Relaxed structures: Pd3Sn with Ag on 6 of 15 Pd sites and Pb on 2 of 5 Sn sites

The cell and atoms relaxed within their starting symmetry. The learned potential PET-MAD chose the sites of any additives.

The crystal (Ag6Pb2Pd9Sn3), relaxed in r2SCAN:
{"group": "P-1", "cell": {"a": 5.642, "b": 7.246, "c": 9.421, "alpha": 109.99, "beta": 94.81, "gamma": 101.45}, "sites": [["Ag", "1g", 0, 0.5, 0.5], ["Ag", "1h", 0.5, 0.5, 0.5], ["Ag", "2i", 0.2072, 0.0976, 0.8923], ["Ag", "2i", 0.411, 0.7056, 0.2986], ["Pb", "2i", 0.1768, 0.0848, 0.3977], ["Pd", "1e", 0.5, 0.5, 0], ["Pd", "2i", 0.1048, 0.3326, 0.7162], ["Pd", "2i", 0.1154, 0.3043, 0.1908], ["Pd", "2i", 0.2876, 0.8952, 0.0938], ["Pd", "2i", 0.3204, 0.8826, 0.6022], ["Sn", "1c", 0, 0.5, 0], ["Sn", "2i", 0.4003, 0.7142, 0.8127]]}
